Relaxed structures from a DFT study of As on Al's site at the I1 stacking fault on (0001) in AlN (P63mc)

They can include metastable forms and reference structures, such as a clean host or a free molecule. Learned potentials proposed many of the starting structures, and made any amorphous part.

A guest at one site (Al131AsN132), relaxed in r2SCAN:
264
Lattice="9.3213 -5.3817 0 0 10.7633 0 -1.5536 0.8969 27.4203" pbc="T T T"
N 7.769 -2.693 1.882
N 0.001 -0.001 1.88
N 3.107 -0.001 1.88
N 6.214 -0.001 1.884
N 1.554 2.688 1.88
N 4.66 2.689 1.881
N 7.77 2.69 1.884
N 0 5.378 1.884
N 3.108 5.379 1.884
N 6.216 5.381 1.884
N 1.554 8.072 1.881
N 4.66 8.071 1.884
Al 7.77 -4.486 2.466
Al 3.107 -1.795 2.464
Al 6.215 -1.796 2.464
Al 1.554 0.895 2.465
Al 4.66 0.895 2.464
Al 7.768 0.895 2.465
Al 0.001 3.585 2.466
Al 3.107 3.585 2.465
Al 6.214 3.586 2.464
Al 1.554 6.277 2.463
Al 4.661 6.277 2.465
Al 0.001 8.969 2.465
N 3.108 -1.795 4.364
N 6.215 -1.796 4.364
N 1.554 0.895 4.366
N 4.661 0.895 4.364
N 7.769 0.895 4.364
N 0.001 3.586 4.367
N 3.107 3.585 4.365
N 6.214 3.586 4.363
N 1.554 6.277 4.363
N 4.661 6.277 4.364
N 7.769 6.277 4.367
N 0.001 8.968 4.365
Al 7.768 -2.692 4.949
Al 3.109 -0.002 4.948
Al 6.215 -0.002 4.946
Al 1.555 2.689 4.949
Al 4.661 2.689 4.947
Al 7.768 2.689 4.946
Al 0.001 5.381 4.947
Al 3.107 5.38 4.946
Al 6.214 5.379 4.947
Al 1.555 8.071 4.947
Al 4.661 8.07 4.946
Al 0.001 10.761 4.949
N 7.767 -2.692 6.85
N 3.11 -0.003 6.849
N 6.215 -0.001 6.845
N 4.662 2.688 6.845
N 7.768 2.689 6.845
N 0.001 5.382 6.848
N 3.107 5.38 6.845
N 6.213 5.378 6.848
N 1.555 8.07 6.845
N 4.661 8.07 6.845
N 1.555 2.689 6.85
N 0.001 10.76 6.85
Al 6.211 -1.793 7.429
Al 1.557 0.894 7.428
Al 4.663 0.896 7.431
Al 7.766 0.896 7.431
Al 0.001 3.589 7.427
Al 3.112 3.588 7.429
Al 6.215 3.583 7.431
Al 1.556 6.278 7.431
Al 4.659 6.278 7.431
Al 7.766 6.275 7.428
Al 0.001 8.963 7.429
Al 3.108 8.965 7.431
N 6.208 -1.792 9.328
N 1.558 0.892 9.329
N 4.665 0.897 9.331
N 7.765 0.897 9.331
N 0.001 3.591 9.329
N 3.115 3.59 9.328
N 6.215 3.582 9.331
N 1.558 6.279 9.331
N 4.658 6.278 9.331
N 7.764 6.274 9.329
N 0.001 8.959 9.328
N 3.108 8.963 9.331
Al 7.761 -2.689 9.894
Al 3.117 -0.008 9.908
Al 6.215 -0.001 9.923
Al 1.561 2.693 9.895
Al 4.662 2.688 9.923
Al 7.767 2.688 9.923
Al 0.001 5.39 9.908
Al 3.108 5.381 9.923
Al 6.205 5.374 9.907
Al 1.555 8.07 9.923
Al 4.66 8.07 9.923
Al 0.001 10.753 9.894
N 7.762 -2.689 11.79
N 3.12 -0.009 11.805
N 6.217 -0.002 11.827
N 1.56 2.692 11.791
N 4.66 2.687 11.827
N 7.767 2.691 11.827
N 0.001 5.393 11.806
N 3.105 5.379 11.827
N 6.202 5.372 11.805
N 1.555 8.072 11.827
N 4.663 8.069 11.827
N 0.001 10.754 11.79
Al 1.56 0.892 12.325
Al 0.001 3.592 12.326
Al 7.763 6.273 12.325
Al 3.11 -1.796 12.417
Al 6.216 -1.797 12.414
Al 4.662 0.893 12.417
Al 7.769 0.896 12.417
Al 3.106 3.585 12.414
Al 6.213 3.586 12.417
Al 1.553 6.278 12.417
Al 4.66 6.275 12.417
Al 0.001 8.969 12.414
N 1.565 0.889 14.225
N 0.001 3.597 14.227
N 7.757 6.27 14.225
N 3.108 -1.79 14.333
N 6.222 -1.8 14.332
N 4.656 0.892 14.333
N 7.774 0.892 14.333
N 3.1 3.582 14.332
N 6.215 3.592 14.332
N 1.549 6.273 14.333
N 4.666 6.274 14.333
N 0.001 8.976 14.332
As 0 1.79 14.949
Al 6.215 1.792 14.946
Al 3.108 7.173 14.946
Al 4.665 -0.901 14.953
Al 7.759 -0.894 14.952
Al 3.116 1.797 14.951
Al 1.563 4.487 14.952
Al 4.657 4.48 14.953
Al 7.768 4.472 14.951
Al 0.001 7.178 14.953
Al 6.206 7.179 14.951
Al 1.554 9.854 14.951
N 1.555 -0.877 16.842
N 4.671 -0.904 16.847
N 7.787 -0.908 16.842
N 3.09 1.781 16.842
N 6.215 1.792 16.837
N 1.536 4.474 16.842
N 4.651 4.477 16.847
N 7.767 4.504 16.842
N 0.001 7.185 16.847
N 3.108 7.174 16.837
N 6.233 7.163 16.842
Al 3.109 -1.795 17.451
Al 6.23 -1.804 17.459
Al 4.662 0.894 17.451
Al 7.77 0.897 17.451
Al 3.093 3.577 17.459
Al 6.213 3.587 17.451
Al 1.553 6.278 17.452
Al 4.661 6.275 17.451
Al 0.001 8.985 17.459
Al 1.578 0.882 17.582
N 0.001 1.793 17.631
Al 0.001 3.615 17.583
Al 7.745 6.264 17.582
N 4.678 0.894 19.344
N 7.761 0.911 19.344
N 6.205 3.573 19.344
N 1.561 6.293 19.344
N 4.645 6.276 19.344
N 3.117 8.954 19.344
N 6.219 -1.798 19.355
N 3.103 3.584 19.355
N 0.001 8.973 19.355
N 1.66 0.834 19.463
N 0.001 3.709 19.463
N 7.663 6.216 19.463
Al 0.001 1.793 19.728
Al 4.66 -0.898 19.946
Al 4.662 4.484 19.946
Al 0.001 7.173 19.946
Al 7.752 -0.869 19.99
Al 3.141 1.792 19.99
Al 6.215 1.793 19.95
Al 1.57 4.512 19.99
Al 7.751 4.455 19.99
Al 3.108 7.174 19.95
Al 6.182 7.173 19.99
Al 1.571 9.837 19.99
N 4.655 -0.895 21.845
N 0.001 1.792 21.777
N 6.215 1.792 21.849
N 4.667 4.487 21.845
N 0.001 7.167 21.845
N 3.108 7.174 21.849
N 7.748 -0.886 21.875
N 3.129 1.804 21.875
N 1.575 4.496 21.875
N 7.768 4.459 21.874
N 6.194 7.186 21.874
N 1.554 9.841 21.874
Al 7.784 -4.477 22.393
Al 1.539 0.904 22.393
Al 0.001 3.569 22.393
Al 6.205 -1.79 22.454
Al 4.666 0.894 22.45
Al 7.767 0.9 22.45
Al 3.117 3.592 22.454
Al 6.211 3.583 22.45
Al 1.555 6.282 22.45
Al 4.657 6.276 22.45
Al 0.001 8.957 22.454
Al 3.111 8.965 22.45
N 7.77 -4.486 24.314
N 3.113 -1.798 24.345
N 6.211 -1.793 24.347
N 1.553 0.896 24.314
N 4.666 0.892 24.345
N 7.769 0.901 24.345
N 0.001 3.585 24.314
N 3.112 3.588 24.347
N 6.21 3.584 24.345
N 1.553 6.282 24.345
N 4.657 6.274 24.345
N 0.001 8.963 24.347
Al 1.555 -0.893 24.913
Al 4.662 -0.899 24.933
Al 7.774 -0.901 24.913
Al 0.001 1.792 24.901
Al 3.103 1.789 24.913
Al 6.215 1.792 24.931
Al 1.549 4.481 24.913
Al 4.66 4.483 24.933
Al 7.768 4.489 24.913
Al 0.001 7.175 24.933
Al 3.108 7.174 24.931
Al 6.22 7.171 24.913
N 1.555 -0.897 26.816
N 4.661 -0.899 26.828
N 7.77 -0.899 26.816
N 0 1.792 26.809
N 3.106 1.791 26.816
N 6.215 1.792 26.827
N 1.552 4.482 26.816
N 4.661 4.483 26.828
N 7.768 4.485 26.816
N 0.001 7.174 26.828
N 3.108 7.174 26.827
N 6.216 7.173 26.816
Al 6.217 -1.797 27.401
Al -1.551 0.896 27.399
Al 1.552 0.896 27.399
Al 4.659 0.896 27.405
Al 0 3.584 27.399
Al 3.105 3.585 27.4
Al 6.217 3.587 27.405
Al -1.553 6.274 27.405
Al 1.554 6.274 27.405
Al 4.664 6.278 27.405
Al 0.001 8.971 27.4
Al 3.106 8.969 27.405

A guest at one site (Al131AsN132), relaxed in r2SCAN:
264
Lattice="9.3213 -5.3817 0 0 10.7633 0 -1.5536 0.8969 27.4203" pbc="T T T"
N 7.771 -2.694 1.877
N 3.109 -0.007 1.877
N 6.218 -0.007 1.874
N 1.555 2.685 1.88
N 4.66 2.688 1.877
N 7.766 2.682 1.874
N 0.002 5.374 1.881
N 3.108 5.374 1.881
N 6.213 5.374 1.874
N 1.555 8.063 1.87
N 4.665 8.064 1.874
N 0 10.756 1.877
Al 6.216 -1.8 2.47
Al 1.555 0.89 2.469
Al 4.666 0.892 2.463
Al 7.769 0.889 2.471
Al 0.003 3.58 2.477
Al 3.107 3.58 2.477
Al 6.215 3.582 2.47
Al 1.555 6.273 2.472
Al 4.662 6.271 2.471
Al 7.765 6.274 2.463
Al 0.001 8.957 2.461
Al 3.109 8.957 2.461
N 6.216 -1.802 4.368
N 1.555 0.882 4.365
N 4.672 0.893 4.353
N 7.77 0.885 4.367
N 0.005 3.576 4.38
N 3.104 3.576 4.38
N 6.215 3.579 4.368
N 1.555 6.271 4.369
N 4.661 6.267 4.367
N 7.758 6.274 4.353
N 0 8.949 4.351
N 3.11 8.949 4.351
Al 3.124 -0.02 4.93
Al -0.014 10.743 4.93
Al 7.767 -2.702 4.96
Al 6.216 -0.009 4.961
Al 1.555 2.669 4.975
Al 4.664 2.679 4.96
Al 7.769 2.68 4.96
Al 0.003 5.376 4.961
Al 3.107 5.376 4.961
Al 6.214 5.372 4.961
Al 1.555 8.067 4.961
Al 4.661 8.061 4.96
N 3.151 -0.034 6.798
N -0.042 10.729 6.798
N 7.773 -2.7 6.864
N 6.218 -0.012 6.861
N 1.555 2.65 6.893
N 4.658 2.682 6.864
N 7.762 2.674 6.854
N 0.005 5.376 6.861
N 3.105 5.376 6.861
N 6.212 5.37 6.861
N 1.555 8.068 6.862
N 4.669 8.056 6.854
Al 1.555 0.784 7.395
Al 4.656 0.881 7.442
Al 0.003 3.582 7.434
Al 3.107 3.582 7.434
Al 7.775 6.263 7.442
Al 6.215 -1.805 7.45
Al 7.765 0.888 7.454
Al 6.216 3.576 7.45
Al 1.555 6.278 7.456
Al 4.666 6.27 7.454
Al -0.004 8.959 7.461
Al 3.114 8.959 7.46
N 1.555 0.371 9.145
N 7.787 -4.492 9.351
N 6.229 -1.803 9.355
N 4.643 0.89 9.351
N 7.738 0.886 9.355
N 6.201 3.579 9.355
N -0.037 3.675 9.359
N 3.147 3.675 9.359
N 1.555 6.282 9.36
N 4.693 6.268 9.355
N -0.06 8.872 9.358
N 3.17 8.872 9.358
Al 3.114 -0.093 9.915
Al 6.201 -0.011 9.945
Al 6.23 5.371 9.945
Al 1.555 8.084 9.931
Al -0.005 10.67 9.915
Al 7.765 -2.701 9.955
As 1.555 2.677 9.967
Al 4.666 2.681 9.955
Al 7.73 2.661 9.956
Al -0.014 5.448 9.967
Al 3.123 5.448 9.967
Al 4.701 8.042 9.956
N 0.008 0.017 11.832
N 3.102 0.017 11.832
N 6.208 0.013 11.85
N 6.223 5.394 11.85
N 1.555 8.092 11.842
N 4.676 -2.679 11.858
N 7.78 -2.672 11.853
N 4.65 2.71 11.853
N 7.754 2.703 11.858
N -0.008 5.419 11.862
N 3.118 5.419 11.862
N 1.555 2.786 11.967
Al 7.779 -4.473 12.436
Al 3.11 -1.781 12.432
Al 6.218 -1.777 12.448
Al 1.555 0.906 12.442
Al 4.651 0.909 12.436
Al 6.213 3.604 12.448
Al 1.555 6.307 12.449
Al -0.001 8.983 12.432
Al 7.753 0.919 12.454
Al -0.031 3.646 12.488
Al 3.14 3.647 12.488
Al 4.678 6.3 12.454
N 3.109 -1.777 14.347
N 0.001 8.986 14.347
N 7.773 -4.468 14.35
N 6.217 -1.775 14.358
N 1.555 0.918 14.35
N 4.658 0.914 14.35
N 7.763 0.915 14.363
N -0.01 3.615 14.383
N 3.12 3.615 14.383
N 6.214 3.606 14.358
N 1.555 6.297 14.358
N 4.668 6.296 14.362
Al 6.221 -3.569 14.962
Al 1.555 -0.881 14.953
Al 4.66 -0.88 14.957
Al 7.759 -0.874 14.978
Al 0 1.812 14.963
Al 3.11 1.812 14.963
Al 6.21 1.812 14.962
Al 1.555 4.507 14.97
Al 4.672 4.508 14.978
Al 7.771 4.501 14.957
Al -0.001 7.194 14.959
Al 3.111 7.194 14.959
N 6.218 -3.572 16.858
N 1.555 -0.882 16.851
N 4.661 -0.883 16.854
N 7.765 -0.88 16.868
N 0.002 1.808 16.858
N 3.108 1.808 16.858
N 6.213 1.809 16.858
N 1.555 4.501 16.863
N 4.666 4.502 16.868
N 7.77 4.499 16.854
N 0 7.191 16.856
N 3.109 7.191 16.856
Al 7.77 -4.471 17.45
Al 3.108 -1.779 17.447
Al 1.555 0.91 17.449
Al 4.661 0.91 17.45
Al 0.002 8.984 17.447
Al 6.213 -1.78 17.452
Al 7.768 0.914 17.452
Al 0 3.602 17.451
Al 3.109 3.602 17.451
Al 6.218 3.602 17.452
Al 1.555 6.295 17.45
Al 4.663 6.296 17.452
N 7.769 -4.475 19.346
N 3.108 -1.783 19.344
N 6.214 -1.784 19.347
N 1.555 0.907 19.345
N 4.662 0.907 19.346
N 7.769 0.909 19.347
N 0.001 3.598 19.346
N 3.109 3.598 19.346
N 6.217 3.598 19.347
N 1.555 6.29 19.346
N 4.662 6.291 19.347
N 0.002 8.981 19.344
Al 6.216 -3.578 19.939
Al 1.555 -0.887 19.938
Al 4.661 -0.887 19.939
Al 7.769 -0.887 19.937
Al 0.001 1.804 19.938
Al 3.108 1.804 19.938
Al 6.215 1.804 19.939
Al 1.555 4.495 19.937
Al 4.662 4.495 19.937
Al 7.77 4.495 19.939
Al 0.001 7.187 19.938
Al 3.108 7.187 19.938
N 6.216 -3.582 21.834
N 1.555 -0.891 21.834
N 4.662 -0.891 21.834
N 7.769 -0.891 21.833
N 0.001 1.8 21.834
N 3.108 1.8 21.833
N 6.215 1.8 21.834
N 1.555 4.491 21.833
N 4.662 4.491 21.833
N 7.77 4.491 21.834
N 0.001 7.182 21.834
N 3.108 7.182 21.834
Al 7.769 -4.479 22.426
Al 3.108 -1.788 22.426
Al 6.216 -1.788 22.426
Al 1.555 0.903 22.426
Al 4.662 0.903 22.426
Al 7.769 0.903 22.425
Al 0.001 3.594 22.425
Al 3.108 3.594 22.425
Al 6.215 3.594 22.426
Al 1.555 6.284 22.425
Al 4.662 6.285 22.426
Al 0.001 8.975 22.427
N 7.769 -4.483 24.322
N 3.108 -1.792 24.321
N 6.216 -1.792 24.321
N 1.555 0.899 24.322
N 4.662 0.899 24.322
N 7.769 0.899 24.321
N 0.001 3.59 24.321
N 3.108 3.59 24.321
N 6.215 3.59 24.321
N 1.555 6.28 24.321
N 4.662 6.281 24.321
N 0.001 8.971 24.322
Al 6.215 -3.586 24.914
Al 1.555 -0.895 24.914
Al 4.662 -0.896 24.913
Al 7.769 -0.895 24.914
Al 0.001 1.796 24.914
Al 3.108 1.796 24.914
Al 6.216 1.795 24.913
Al 1.554 4.486 24.914
Al 4.662 4.486 24.913
Al 7.769 4.486 24.913
Al 0.001 7.176 24.914
Al 3.108 7.177 24.913
N 4.663 -0.9 26.808
N 7.77 -0.899 26.81
N 0.001 1.792 26.81
N 3.109 1.792 26.81
N 6.217 1.791 26.809
N 1.554 4.483 26.81
N 4.661 4.482 26.808
N 7.768 4.482 26.809
N 0.001 7.171 26.809
N 3.107 7.172 26.809
N 6.215 7.174 26.81
N 1.556 9.864 26.809
Al 6.216 -1.795 27.402
Al 1.555 0.894 27.401
Al 4.663 0.894 27.4
Al 0.001 3.586 27.404
Al 3.108 3.587 27.402
Al 6.214 3.584 27.4
Al -1.552 6.275 27.404
Al 1.554 6.275 27.404
Al 4.661 6.275 27.4
Al 0.001 8.965 27.398
Al 3.11 8.966 27.4
Al -1.553 11.657 27.401

A guest at one site (Al131AsN132), relaxed in r2SCAN:
264
Lattice="9.3213 -5.3817 0 0 10.7633 0 -1.5536 0.8969 27.4203" pbc="T T T"
N 4.669 -2.684 1.872
N 7.777 -2.688 1.879
N 0.008 0.004 1.879
N 3.111 0.003 1.876
N 6.224 0.002 1.872
N 1.561 2.693 1.878
N 4.669 2.693 1.875
N 7.779 2.692 1.872
N 0.006 5.381 1.876
N 3.115 5.386 1.875
N 6.224 5.386 1.868
N 1.561 8.078 1.872
Al 7.775 -4.482 2.47
Al 3.114 -1.791 2.468
Al 6.223 -1.79 2.469
Al 1.561 0.902 2.475
Al 4.669 0.895 2.461
Al 7.775 0.899 2.468
Al 0.009 3.59 2.475
Al 3.115 3.591 2.467
Al 6.227 3.593 2.46
Al 1.557 6.284 2.461
Al 4.673 6.285 2.46
Al 0.009 8.973 2.469
N 6.235 3.596 4.349
N 4.68 6.29 4.349
N 7.777 -4.481 4.367
N 3.116 -1.789 4.366
N 6.227 -1.789 4.366
N 1.564 0.906 4.378
N 4.672 0.889 4.351
N 7.778 0.901 4.366
N 0.015 3.59 4.378
N 3.122 3.595 4.363
N 1.554 6.29 4.351
N 0.012 8.976 4.366
Al 4.688 2.687 4.928
Al 3.119 5.405 4.928
Al 4.673 -2.686 4.958
Al 7.776 -2.689 4.96
Al 0.007 0.004 4.96
Al 3.12 0.004 4.958
Al 6.225 0.004 4.959
Al 1.575 2.702 4.973
Al 7.779 2.696 4.958
Al 0.011 5.389 4.958
Al 6.221 5.384 4.959
Al 1.563 8.078 4.959
N 4.714 2.67 6.796
N 3.117 5.436 6.796
N 4.674 -2.677 6.853
N 7.777 -2.691 6.86
N 0.006 0.006 6.86
N 3.115 0.008 6.862
N 6.228 0.003 6.859
N 1.592 2.711 6.891
N 7.788 2.693 6.853
N 0.012 5.382 6.862
N 6.221 5.384 6.86
N 1.564 8.081 6.859
Al 3.12 -1.789 7.448
Al 1.56 0.902 7.432
Al 4.673 0.91 7.44
Al 7.779 0.903 7.448
Al 0.008 3.589 7.432
Al 3.207 3.644 7.393
Al 1.572 6.281 7.44
Al 7.77 -4.485 7.455
Al 6.222 -1.786 7.452
Al 6.228 3.588 7.459
Al 4.669 6.288 7.459
Al 0.012 8.97 7.452
N 3.565 3.851 9.143
N 4.66 0.916 9.349
N 1.571 6.266 9.349
N 3.109 -1.778 9.353
N 6.21 -1.762 9.353
N 1.499 0.821 9.357
N 7.784 0.889 9.353
N -0.092 3.577 9.357
N 6.331 3.583 9.356
N 7.767 6.276 9.358
N 4.716 6.38 9.356
N 0.027 8.948 9.353
Al 6.218 0.017 9.943
Al 4.747 2.732 9.912
Al 3.187 5.433 9.912
Al 6.206 5.376 9.929
Al 1.572 8.065 9.943
Al 7.705 -2.711 9.965
Al 4.669 -2.642 9.954
Al 3.119 0.001 9.953
As 1.568 2.698 9.966
Al 7.816 2.671 9.954
Al 0.008 5.389 9.953
Al -0.048 10.717 9.965
N 6.201 -0.001 11.848
N 4.644 2.687 11.83
N 3.097 5.367 11.83
N 6.199 5.371 11.84
N 1.548 8.059 11.848
N 7.732 -2.702 11.86
N 3.086 0 11.852
N 7.766 2.672 11.857
N -0.009 5.361 11.852
N 4.645 8.079 11.857
N -0.026 10.736 11.86
N 1.472 2.642 11.965
Al 4.647 0.899 12.434
Al 7.756 0.886 12.447
Al 3.101 3.583 12.44
Al 6.205 3.579 12.43
Al 1.55 6.263 12.434
Al 4.65 6.273 12.43
Al 7.744 6.264 12.447
Al 3.093 8.963 12.447
Al 6.189 -1.791 12.452
Al 1.52 0.839 12.487
Al -0.066 3.585 12.487
Al -0.009 8.944 12.452
N 4.645 0.891 14.348
N 3.09 3.576 14.348
N 6.201 3.578 14.345
N 1.542 6.266 14.348
N 4.647 6.27 14.345
N 6.197 -1.798 14.361
N 1.537 0.873 14.382
N 7.754 0.886 14.357
N -0.028 3.583 14.382
N 7.753 6.269 14.356
N -0.011 8.954 14.361
N 3.092 8.961 14.357
Al 4.643 -0.902 14.96
Al 7.744 -0.901 14.976
Al -0.018 1.782 14.969
Al 3.094 1.783 14.961
Al 6.2 1.787 14.955
Al 1.539 4.476 14.961
Al 4.648 4.476 14.951
Al 7.754 4.473 14.957
Al -0.012 7.161 14.96
Al 3.095 7.165 14.955
Al 6.198 7.168 14.957
Al 1.54 9.845 14.976
N 4.649 4.477 16.849
N 4.648 -0.903 16.856
N 7.752 -0.903 16.866
N -0.012 1.785 16.862
N 3.096 1.787 16.856
N 6.203 1.787 16.852
N 1.543 4.477 16.856
N 7.756 4.476 16.854
N -0.011 7.165 16.856
N 3.096 7.167 16.852
N 6.202 7.168 16.854
N 1.542 9.854 16.866
Al 1.543 0.888 17.449
Al 4.65 0.89 17.448
Al -0.011 3.581 17.449
Al 3.097 3.581 17.447
Al 6.202 3.58 17.445
Al 1.544 6.271 17.448
Al 4.65 6.27 17.445
Al 7.755 6.27 17.448
Al 6.2 -1.802 17.45
Al 7.756 0.892 17.45
Al -0.013 8.959 17.45
Al 3.098 8.959 17.451
N 6.205 -1.801 19.345
N 1.546 0.891 19.345
N 4.653 0.891 19.344
N 7.76 0.892 19.345
N -0.007 3.582 19.344
N 3.1 3.582 19.343
N 6.206 3.582 19.342
N 1.546 6.273 19.344
N 4.653 6.272 19.342
N 7.759 6.272 19.344
N -0.009 8.963 19.345
N 3.1 8.962 19.346
Al 4.653 -0.902 19.937
Al 7.76 -0.902 19.935
Al -0.007 1.788 19.935
Al 3.1 1.789 19.936
Al 6.206 1.789 19.937
Al 1.547 4.479 19.936
Al 4.653 4.479 19.936
Al 7.76 4.479 19.936
Al -0.007 7.17 19.937
Al 3.1 7.169 19.937
Al 6.206 7.169 19.936
Al 1.546 9.86 19.935
N 4.657 -0.9 21.832
N 7.764 -0.901 21.831
N -0.004 1.79 21.831
N 3.103 1.791 21.832
N 6.21 1.791 21.832
N 1.55 4.481 21.832
N 4.657 4.481 21.832
N 7.764 4.481 21.832
N -0.003 7.171 21.832
N 3.104 7.171 21.832
N 6.21 7.172 21.832
N 1.55 9.863 21.831
Al 6.211 -1.797 22.423
Al 1.55 0.894 22.423
Al 4.657 0.894 22.424
Al 7.764 0.893 22.424
Al -0.004 3.584 22.423
Al 3.104 3.584 22.424
Al 6.211 3.584 22.424
Al 1.55 6.275 22.425
Al 4.657 6.275 22.425
Al 7.764 6.275 22.423
Al -0.004 8.966 22.424
Al 3.104 8.966 22.424
N 7.768 -4.486 24.319
N 6.215 -1.795 24.319
N 1.553 0.896 24.319
N 4.66 0.896 24.32
N 7.768 0.895 24.319
N 0 3.586 24.319
N 3.107 3.586 24.32
N 6.214 3.586 24.32
N 1.553 6.277 24.32
N 4.661 6.277 24.32
N 0 8.968 24.32
N 3.107 8.968 24.319
Al 6.216 -3.588 24.912
Al 1.554 -0.898 24.911
Al 4.662 -0.899 24.911
Al 7.768 -0.899 24.912
Al 0 1.793 24.912
Al 3.107 1.792 24.912
Al 6.215 1.792 24.911
Al 1.554 4.483 24.912
Al 4.661 4.483 24.912
Al 7.768 4.484 24.911
Al 0 7.174 24.912
Al 3.107 7.175 24.912
N 6.22 -3.586 26.807
N 1.557 -0.895 26.806
N 4.666 -0.897 26.807
N 7.772 -0.897 26.808
N 0.003 1.795 26.808
N 3.111 1.794 26.808
N 6.219 1.794 26.806
N 1.557 4.485 26.809
N 4.665 4.485 26.807
N 7.772 4.487 26.807
N 0.003 7.176 26.808
N 3.111 7.177 26.807
Al 3.112 -1.791 27.398
Al 6.219 -1.793 27.402
Al -1.549 0.899 27.402
Al 1.556 0.898 27.4
Al 4.666 0.897 27.398
Al 0.004 3.588 27.402
Al 3.112 3.589 27.4
Al 6.22 3.588 27.398
Al -1.55 6.278 27.4
Al 1.558 6.28 27.399
Al 4.666 6.28 27.396
Al 0.004 8.972 27.398
